Relaxed structures from a DFT study of a Si dangling bond (backed by two Si and one O) near the interface of HfO2/SiO2 on Si(001)

They can include metastable forms and reference structures, such as a clean host or a free molecule. Learned potentials proposed many of the starting structures, and made any amorphous part.

A reaction's end (H6Hf33O131Si122), relaxed in HSE06:
292
Lattice="10.8885 0 0 0 10.8885 0 1.0762 -0.3654 37.9438" pbc="T T T"
O 2.852 2.707 0.169
O 8.305 8.107 0.222
Si 4.026 3.834 0.293
Si 9.457 9.251 0.268
Si 1.583 1.72 0.426
Si 1.978 7.027 0.378
Si 7.19 6.963 0.499
Si 4.072 9.36 0.452
Si 7.507 1.792 0.591
Si 9.17 3.567 0.632
Si 2.809 0.043 1.629
Si 0.23 8.133 1.553
Si 8.479 0.004 1.718
Si 5.664 2.769 1.666
Si 3.017 5.447 1.718
Si 8.293 5.377 1.806
Si 5.626 8.18 1.753
Si 0.094 2.751 1.864
Si 4.262 1.366 2.984
Si 9.772 6.783 3.003
Si 1.515 9.516 3.007
Si 7.026 9.565 3.05
Si 1.553 4.147 3.074
Si 4.328 6.788 3.13
Si 9.775 1.28 3.197
Si 6.914 4.095 3.166
Si 5.62 0.016 4.386
Si 2.918 2.728 4.378
Si 8.34 2.696 4.437
Si 0.204 5.478 4.44
Si 2.902 8.177 4.387
Si 8.393 8.156 4.37
Si 5.632 5.457 4.538
Si 0.246 10.825 4.499
Si 1.597 1.362 5.788
Si 6.971 1.354 5.779
Si 4.239 4.071 5.803
Si 9.723 4.08 5.772
Si 1.557 6.835 5.78
Si 7.047 6.827 5.804
Si 4.276 9.532 5.761
Si 9.723 9.487 5.796
Si 8.352 -0.011 7.11
Si 0.204 2.719 7.128
Si 5.627 2.721 7.134
Si 2.899 5.463 7.131
Si 5.652 8.182 7.134
Si 2.943 0.008 7.155
Si 8.384 5.439 7.158
Si 11.084 8.149 7.16
Si 4.305 1.371 8.519
Si 9.706 1.353 8.47
Si 1.551 4.106 8.486
Si 6.99 4.074 8.491
Si 4.284 6.8 8.486
Si 9.734 6.798 8.532
Si 1.561 9.52 8.492
Si 7.018 9.539 8.498
Si 11.047 -0.029 9.819
Si 8.338 2.699 9.844
Si 2.945 2.777 9.828
Si 2.942 8.173 9.849
Si 5.685 0.017 9.862
Si 5.639 5.438 9.851
Si 11.089 5.434 9.878
Si 8.358 8.169 9.869
Si 1.552 1.372 11.061
Si 9.674 4.077 11.186
Si 1.577 6.814 11.208
Si 6.978 6.809 11.211
Si 4.346 9.528 11.19
Si 7.018 1.351 11.279
Si 4.308 4.098 11.262
Si 9.697 9.529 11.256
Si 2.959 0.081 12.389
Si 11.052 2.647 12.419
Si 5.667 2.723 12.645
Si 2.959 5.512 12.593
Si 8.329 5.456 12.561
Si 5.673 8.174 12.621
Si 11.101 8.168 12.565
Si 8.321 -0.047 12.684
Si 1.522 4.035 13.69
Si 1.662 9.601 13.732
Si 4.27 1.306 13.918
Si 9.776 1.317 13.913
Si 9.722 6.811 13.916
Si 7.003 4.117 14.012
Si 4.248 6.914 14.039
Si 6.996 9.472 14.141
Si 10.926 5.174 15.048
Si 0.553 0.18 15.147
Si 2.614 2.515 15.05
Si 8.716 2.962 15.169
Si 3.274 8.771 15.204
Si 5.089 10.393 15.218
Si 5.847 5.761 15.303
Si 8.237 7.841 15.452
O 1.557 1.39 15.579
O 9.83 4.078 15.642
O 7.056 6.762 15.746
H 0.822 5.795 16.136
O 3.032 3.332 16.389
O 8.167 2.192 16.5
O 11.202 10.25 16.548
H 5.365 -0.068 16.619
O 5.117 5.404 16.712
O 2.492 8.661 16.673
O 8.908 8.094 16.937
Si 1.287 9.37 17.522
Si 2.577 3.39 17.94
O 6.468 3.546 17.884
Si 7.856 2.723 17.996
O 10.037 5.927 17.982
O 1.061 3.995 18.07
Si 5.309 4.645 18.116
Si 9.789 7.515 18.183
O 11.225 8.255 18.204
O 2.656 1.907 18.549
O 9.216 3.49 18.472
O 3.82 4.209 18.613
Si 10.494 4.507 18.637
O 1.963 10.27 18.681
O 7.46 1.511 18.96
O 5.938 5.564 19.291
Si 2.059 0.771 19.512
O 9.019 7.76 19.617
O 11.446 1.276 19.884
O 6.664 10.087 19.97
Si 7.53 0.557 20.248
O 10.702 4.743 20.208
O 9.123 0.269 20.442
Si 6.375 5.196 20.809
O 2.928 0.609 20.856
Si 10.386 1.042 21.053
O 7.815 4.542 21.09
Si 9.196 7.997 21.216
Hf 5.995 8.81 21.296
O 5.27 4.174 21.444
O 6.37 6.671 21.501
O 7.069 1.221 21.635
O 10.357 8.955 21.606
O 3.245 5.777 21.672
Hf 9.708 4.477 21.827
O 10.03 2.426 21.894
O 4.151 8.245 21.878
O 7.85 8.569 22.032
O 9.311 6.586 22.063
O 1.557 7.723 22.148
O 2.843 3.169 22.176
Si 3.88 4.388 22.202
O 11.039 0.292 22.333
Si 3.015 7.207 22.372
O 5.413 10.274 22.573
Hf 3.13 1.055 22.773
Hf 0.695 9.25 23.126
O 11.271 4.819 23.151
Hf 7.575 6.651 23.326
O 2.591 9.978 23.277
Hf 6.575 0.866 23.524
O 4.885 1.953 23.569
O 1.58 1.835 23.722
O 6.468 5.027 23.832
O 3.835 4.619 23.855
O 8.85 4.882 23.946
Hf 10.432 1.562 23.951
O 8.402 2.004 24.003
O 3.348 7.229 24.043
O 5.879 7.624 24.046
Hf 4.442 9.212 24.124
Hf 1.836 3.846 24.181
Hf 10.419 6.047 24.736
O 11.455 7.843 24.657
O 10.632 10.629 24.73
O 8.72 7.451 24.79
O 6.221 10.172 24.889
Hf 7.492 3.625 25.022
Hf 5.041 5.935 24.997
O 3.712 0.346 25.063
O 11 3.079 25.262
O 6.569 1.696 25.524
O 1.372 5.5 25.456
Hf 4.531 2.208 25.703
O 2.708 3.023 25.896
O 5.577 4.023 25.936
Hf 2.156 7.332 26.006
O 3.704 8.791 26.017
O 6.693 6.285 26.345
O 3.755 6.044 26.511
O 8.606 9.771 26.529
O 9.78 6.009 26.612
Hf 6.827 -0.232 26.751
Hf 8.3 7.589 26.793
Hf 10.526 10.444 26.784
O 1.456 0.787 26.859
O 7.975 3.772 26.919
O 1.279 9.137 26.864
Hf 3.022 10.485 26.908
O 9.921 1.469 27.039
Hf 0.938 2.726 27.17
O 4.681 0.924 27.346
O 6.477 8.852 27.565
Hf 6.508 4.941 27.919
O 9.977 7.939 28.027
O 1.945 6.917 28.055
O 7.25 1.152 28.181
O 10.377 3.928 28.207
O 2.235 3.811 28.325
Hf 8.863 2.513 28.372
O 4.904 3.711 28.491
Hf 3.385 5.49 28.499
O 8.03 6.184 28.565
Hf 9.966 5.874 28.759
O 5.22 6.436 28.867
O 2.803 9.7 28.861
O 10.625 10.34 28.858
Hf 0.843 8.522 28.963
Hf 5.579 1.881 29.207
O 0.917 1.89 29.345
O 7.295 3.471 29.419
Hf 5.769 8.387 29.414
O 5.384 10.522 29.657
O 3.708 1.522 29.903
O 11.105 6.948 30.105
Hf 2.347 2.999 30.212
O 9.265 1.869 30.262
O 7.446 8.355 30.303
O 2.888 5.138 30.377
Hf 3.575 10.38 30.536
Hf 10.89 0.505 30.563
O 9.542 4.658 30.777
O 0.95 9.394 30.854
O 4.467 8.549 30.974
O 5.862 2.45 31.254
Hf 7.936 3.222 31.397
O 1.897 0.919 31.601
O 1.074 3.719 31.672
Si 7.794 8.401 31.875
O 3.54 3.429 32.045
Si 10.596 4.524 31.985
O 7.045 4.851 32.116
O 9.258 7.868 32.11
Hf 11.25 7.897 32.139
O 9.899 0.083 32.278
O 2.426 7.253 32.294
O 7.493 9.903 32.419
Si 4.82 2.587 32.505
Hf 2.546 5.243 32.461
O 7.841 1.688 32.642
O 11.258 5.843 32.619
O 6.626 7.514 32.622
O 3.079 9.853 32.662
Si 8.447 0.239 32.944
O 4.201 1.117 32.861
Si 2.682 0.493 32.982
O 4.75 6.019 32.996
O 9.797 3.611 33.102
Si 6.399 5.937 33.08
Hf 4.107 8.042 33.062
O 5.418 3.274 33.858
O 11.177 8.714 33.95
H 6.28 9.686 34.047
O 1.885 0.802 34.316
O 5.418 9.345 34.337
O 2.423 5.187 34.427
O 7.179 5.854 34.512
O 8.252 0.068 34.573
Si 9.991 3.455 34.755
O 3.344 7.616 34.863
O 11.504 2.897 35.128
O 8.799 2.511 35.266
O 9.614 4.916 35.318
O 9.226 7.474 35.253
H 5.372 9.349 35.3
O 3.48 2.508 35.359
Si 5.101 2.773 35.386
Si 2.393 6.432 35.45
Si 10.734 8.123 35.369
O 6.202 1.557 35.537
Si 1.942 1.951 35.464
Si 8.465 6.065 35.485
Si 7.82 1.26 35.579
O 11.769 6.942 35.74
O 5.426 3.773 36.635
O 10.795 9.198 36.62
O 1.858 1.246 36.922
O 2.819 5.876 36.922
O 7.837 6.006 36.983
O 8.153 0.798 37.079
H 10.719 3.619 37.242
H 5.784 9.566 37.164
O 4.077 7.866 37.902

A reaction's end (H6Hf33O131Si122), relaxed in HSE06:
292
Lattice="10.8885 0 0 0 10.8885 0 1.0762 -0.3654 37.9438" pbc="T T T"
H 5.726 0.002 0.098
O 2.844 8.184 0.12
O 2.857 2.69 0.156
O 8.275 8.127 0.206
Si 4.02 3.825 0.304
Si 9.438 9.256 0.28
Si 1.581 1.714 0.421
Si 1.872 6.93 0.439
Si 3.99 9.305 0.363
Si 7.184 6.961 0.489
Si 7.548 1.837 0.586
Si 9.195 3.6 0.638
H 5.551 0.047 0.826
Si 2.793 0.018 1.597
Si 0.163 8.098 1.587
Si 8.464 0.014 1.721
Si 5.67 2.768 1.663
Si 5.577 8.163 1.698
Si 2.986 5.395 1.752
Si 8.278 5.385 1.817
Si 0.094 2.74 1.868
Si 4.24 1.354 2.966
Si 9.727 6.775 3.044
Si 1.496 9.501 2.991
Si 6.988 9.544 3.019
Si 1.534 4.114 3.108
Si 4.308 6.78 3.113
Si 9.766 1.273 3.201
Si 6.9 4.094 3.168
Si 5.599 0.003 4.369
Si 2.907 2.7 4.391
Si 8.327 2.69 4.436
Si 2.884 8.167 4.376
Si 8.348 8.157 4.38
Si 0.183 5.465 4.454
Si 5.609 5.454 4.533
Si 0.234 10.809 4.494
Si 1.581 1.34 5.795
Si 6.953 1.341 5.768
Si 4.225 4.06 5.801
Si 9.704 4.068 5.782
Si 1.543 6.827 5.779
Si 7.017 6.819 5.811
Si 4.257 9.521 5.754
Si 9.7 9.481 5.792
Si 8.334 -0.017 7.107
Si 5.614 2.709 7.13
Si 11.078 2.706 7.13
Si 2.884 5.453 7.129
Si 5.628 8.176 7.138
Si 2.929 -0.008 7.159
Si 8.363 5.432 7.16
Si 11.065 8.141 7.155
Si 9.689 1.343 8.471
Si 4.291 1.361 8.516
Si 1.536 4.097 8.485
Si 6.973 4.063 8.491
Si 4.265 6.792 8.488
Si 9.719 6.79 8.53
Si 1.543 9.507 8.492
Si 7.001 9.532 8.496
Si 11.032 -0.038 9.818
Si 8.324 2.692 9.845
Si 2.933 2.769 9.826
Si 5.672 0.01 9.861
Si 5.624 5.429 9.85
Si 11.075 5.427 9.876
Si 2.925 8.164 9.851
Si 8.344 8.163 9.867
Si 1.539 1.364 11.059
Si 9.662 4.07 11.186
Si 1.562 6.806 11.21
Si 6.965 6.801 11.208
Si 4.331 9.521 11.188
Si 7.005 1.344 11.279
Si 4.294 4.091 11.262
Si 9.684 9.522 11.255
Si 2.946 0.074 12.388
Si 11.041 2.641 12.418
Si 5.656 2.718 12.645
Si 2.947 5.505 12.593
Si 8.318 5.451 12.559
Si 5.661 8.168 12.619
Si 11.089 8.163 12.566
Si 8.31 -0.053 12.684
Si 1.511 4.029 13.69
Si 1.65 9.596 13.733
Si 4.259 1.3 13.915
Si 9.767 1.311 13.914
Si 9.711 6.806 13.915
Si 6.993 4.112 14.011
Si 4.238 6.907 14.038
Si 6.986 9.466 14.139
Si 2.606 2.511 15.049
Si 10.916 5.169 15.045
Si 0.545 0.178 15.148
Si 8.707 2.958 15.168
Si 3.266 8.766 15.202
Si 5.079 10.387 15.215
Si 5.84 5.758 15.301
Si 8.228 7.837 15.451
O 1.548 1.388 15.584
O 9.821 4.075 15.644
O 7.047 6.758 15.75
H 0.812 5.791 16.133
O 3.032 3.328 16.387
O 8.161 2.191 16.503
H 5.353 -0.074 16.617
O 11.197 10.25 16.553
O 5.113 5.399 16.712
O 2.488 8.66 16.675
O 8.902 8.092 16.938
Si 1.284 9.369 17.522
Si 2.577 3.389 17.936
O 6.467 3.547 17.894
Si 7.856 2.724 17.997
O 10.033 5.927 17.985
O 1.061 3.994 18.068
Si 5.307 4.646 18.117
Si 9.786 7.516 18.181
O 11.222 8.255 18.206
O 2.657 1.906 18.549
O 9.216 3.49 18.475
O 3.818 4.208 18.615
Si 10.495 4.507 18.633
O 1.961 10.268 18.685
O 7.464 1.512 18.964
O 5.936 5.569 19.29
Si 2.06 0.771 19.51
O 9.021 7.763 19.619
O 11.448 1.278 19.886
O 6.666 10.092 19.977
O 10.708 4.743 20.206
Si 7.533 0.561 20.252
O 9.125 0.271 20.449
Si 6.381 5.201 20.805
O 2.929 0.612 20.856
Si 10.389 1.046 21.055
O 7.822 4.55 21.089
Si 9.203 8.002 21.216
Hf 6 8.813 21.3
O 5.278 4.179 21.444
O 6.376 6.676 21.5
O 7.073 1.227 21.64
O 10.364 8.959 21.61
O 3.253 5.785 21.675
Hf 9.715 4.481 21.822
O 10.036 2.43 21.897
O 4.155 8.254 21.881
O 7.857 8.572 22.034
O 9.321 6.59 22.064
O 2.853 3.175 22.177
Si 3.889 4.395 22.201
O 1.562 7.728 22.156
O 11.043 0.296 22.336
Si 3.022 7.215 22.376
O 5.419 10.279 22.58
Hf 3.14 1.061 22.768
O 11.28 4.823 23.149
Hf 0.703 9.259 23.129
Hf 7.583 6.655 23.322
O 2.6 9.986 23.282
Hf 6.583 0.869 23.528
O 4.894 1.957 23.576
O 1.591 1.84 23.72
O 6.474 5.032 23.829
O 3.844 4.627 23.855
O 8.859 4.888 23.946
Hf 10.442 1.566 23.951
O 8.412 2.006 24.006
O 3.355 7.238 24.048
O 5.885 7.631 24.043
Hf 4.449 9.219 24.13
Hf 1.847 3.852 24.177
Hf 10.43 6.057 24.727
O 11.466 7.855 24.663
O 10.649 10.637 24.738
O 8.732 7.461 24.78
O 6.229 10.176 24.897
Hf 7.504 3.631 25.017
Hf 5.049 5.942 24.993
O 3.722 0.35 25.075
O 11.013 3.084 25.262
O 6.58 1.701 25.529
O 1.381 5.508 25.453
Hf 4.543 2.21 25.708
O 2.72 3.029 25.894
O 5.59 4.031 25.937
Hf 2.162 7.339 26.011
O 3.717 8.795 26.029
O 6.705 6.294 26.332
O 3.761 6.05 26.51
O 8.621 9.79 26.523
O 9.796 6.023 26.604
Hf 6.839 -0.221 26.756
Hf 8.313 7.602 26.782
Hf 10.541 10.45 26.792
O 1.472 0.794 26.864
O 7.994 3.778 26.911
O 1.294 9.144 26.877
Hf 3.033 10.491 26.918
O 9.944 1.477 27.05
Hf 0.952 2.733 27.163
O 4.703 0.923 27.353
O 6.518 8.85 27.568
Hf 6.522 4.943 27.901
O 9.988 7.957 28.022
O 1.949 6.922 28.068
O 7.273 1.163 28.186
O 10.4 3.938 28.198
O 2.255 3.815 28.323
Hf 8.885 2.524 28.379
O 4.921 3.707 28.481
Hf 3.392 5.498 28.495
O 8.039 6.197 28.545
Hf 9.972 5.883 28.748
O 5.231 6.427 28.848
O 2.793 9.733 28.881
O 10.639 10.35 28.874
Hf 0.847 8.533 28.98
Hf 5.61 1.905 29.208
O 0.947 1.892 29.362
O 7.312 3.488 29.412
Hf 5.786 8.362 29.398
O 5.417 10.506 29.659
O 3.746 1.528 29.906
O 11.081 6.963 30.115
Hf 2.38 2.999 30.202
O 9.291 1.899 30.265
O 2.916 5.14 30.382
O 7.396 8.241 30.382
Hf 3.621 10.389 30.534
Hf 10.914 0.511 30.582
O 9.565 4.679 30.745
O 4.437 8.505 30.915
O 0.93 9.379 30.887
O 5.871 2.518 31.251
Hf 7.95 3.264 31.398
O 1.965 0.859 31.611
O 1.087 3.714 31.657
Si 7.737 8.432 31.947
Si 10.608 4.526 31.956
O 3.53 3.411 32.065
O 7.098 4.945 32.087
O 9.195 7.867 32.2
Hf 11.182 7.894 32.15
O 9.901 0.117 32.271
O 2.426 7.243 32.296
O 7.49 9.974 32.334
Si 4.847 2.617 32.521
Hf 2.541 5.21 32.461
O 7.839 1.727 32.623
O 11.272 5.838 32.609
O 3.236 9.856 32.719
O 6.533 7.612 32.764
Si 8.438 0.272 32.928
O 4.265 1.138 32.882
O 4.763 5.975 32.947
Si 2.76 0.489 33.003
Hf 4.093 7.973 32.966
O 9.803 3.621 33.066
Si 6.411 5.961 33.098
O 5.441 3.319 33.865
O 11.194 8.75 33.939
O 1.932 0.793 34.317
O 2.486 5.246 34.419
O 8.303 0.106 34.55
O 7.223 5.86 34.507
Si 10.019 3.467 34.724
O 3.519 7.632 34.879
O 11.535 2.903 35.081
O 8.806 2.558 35.222
O 3.503 2.524 35.344
O 9.68 4.939 35.28
O 9.294 7.473 35.262
Si 5.126 2.796 35.394
Si 10.78 8.162 35.375
O 6.242 1.601 35.537
Si 1.968 1.959 35.454
Si 8.517 6.071 35.479
Si 2.494 6.476 35.462
Si 7.854 1.286 35.554
O 11.887 7.039 35.717
H 4.942 8.797 36.161
O 5.421 3.794 36.65
O 10.813 9.217 36.637
O 5.498 9.315 36.758
O 1.855 1.267 36.911
O 2.833 5.847 36.924
O 8.26 0.868 37.046
O 7.886 5.973 36.969
H 10.744 3.651 37.246
